Relaxed structures: ZnSe0.0625Te0.9375/Hg0.125Zn0.875Se0.1875Te0.8125 on ZnTe(001)

Each layer is strained to the substrate's lattice, and an alloy is one quasirandom cell.

A superlattice of the two layers (Hg4Se7Te41Zn44), relaxed in r2SCAN:
96
Lattice="8.6083 0 0 0 8.6083 0 0 0 36.1765" pbc="T T T"
Zn 0.065 0.012 0.735
Zn 8.586 4.284 0.651
Zn 4.296 4.281 0.837
Zn 4.217 0.024 0.863
Se 2.107 0.003 2.197
Te 6.482 0.02 2.24
Te 2.089 4.304 2.227
Te 6.489 4.285 2.258
Zn 2.121 2.049 3.641
Zn 2.122 6.562 3.637
Zn 6.469 6.463 3.732
Zn 6.467 2.148 3.769
Te 0.023 2.142 5.244
Te 4.264 2.143 5.201
Te 0.016 6.48 5.231
Te 4.274 6.477 5.187
Zn 4.296 0.003 6.734
Zn 0.02 4.316 6.739
Zn 4.278 4.315 6.718
Zn 8.6 0.004 6.76
Te 6.45 4.308 8.25
Te 2.148 0.004 8.26
Te 6.446 0.005 8.255
Te 2.154 4.309 8.273
Zn 6.459 2.148 9.787
Zn 2.149 2.151 9.782
Zn 2.148 6.466 9.776
Zn 6.459 6.468 9.783
Te 0.012 2.144 11.321
Te 4.293 2.133 11.297
Te 0.013 6.487 11.311
Te 4.291 6.499 11.284
Zn 4.291 4.325 12.737
Zn 0.016 4.322 12.804
Zn 0.094 0.007 12.888
Zn 4.215 0.006 12.869
Se 2.169 0.006 14.311
Te 2.191 4.325 14.288
Te 6.421 4.323 14.261
Te 6.445 8.598 14.302
Zn 2.205 2.077 15.713
Zn 2.202 6.558 15.744
Zn 6.409 2.164 15.759
Zn 6.405 6.45 15.818
Te 0.005 2.238 17.159
Te 0.017 6.368 17.204
Te 4.31 2.133 17.33
Te 4.287 6.481 17.387
Hg 8.56 0.013 18.82
Zn 8.601 4.282 18.802
Zn 4.337 0.025 18.919
Zn 4.319 4.283 18.877
Te 2.117 4.183 20.332
Te 2.208 0.109 20.436
Te 6.501 4.299 20.404
Te 6.397 8.592 20.551
Zn 2.046 2.168 22.023
Zn 6.554 2.173 21.993
Hg 2.114 6.417 21.989
Zn 6.566 6.407 22.02
Te 4.306 2.166 23.421
Se 8.6 2.156 23.423
Se 8.513 6.447 23.521
Te 4.426 6.441 23.557
Zn 8.588 0.016 24.793
Zn 8.589 4.284 24.797
Zn 4.324 0.044 24.973
Zn 4.321 4.257 24.98
Te 2.107 0.017 26.397
Te 6.509 0.029 26.429
Te 2.115 4.285 26.376
Te 6.497 4.271 26.407
Zn 2.161 6.445 27.884
Zn 6.449 6.445 27.885
Zn 2.082 2.165 27.952
Zn 6.566 2.162 27.964
Se 0.006 2.254 29.318
Te 4.335 2.151 29.412
Te 8.606 6.329 29.354
Te 4.309 6.45 29.452
Hg 8.573 0.059 30.856
Zn 8.573 4.172 30.864
Zn 4.337 0.021 30.963
Zn 4.34 4.275 30.987
Te 2.106 4.155 32.381
Te 2.213 0.118 32.481
Te 6.509 4.286 32.525
Te 6.402 0.002 32.595
Hg 2.062 6.408 33.999
Zn 2.045 2.165 34.091
Zn 6.562 2.151 34.098
Zn 6.569 6.445 34.088
Se 0.013 2.131 35.504
Te 4.286 2.154 35.505
Te 4.381 6.454 35.577
Se 8.517 6.468 35.596
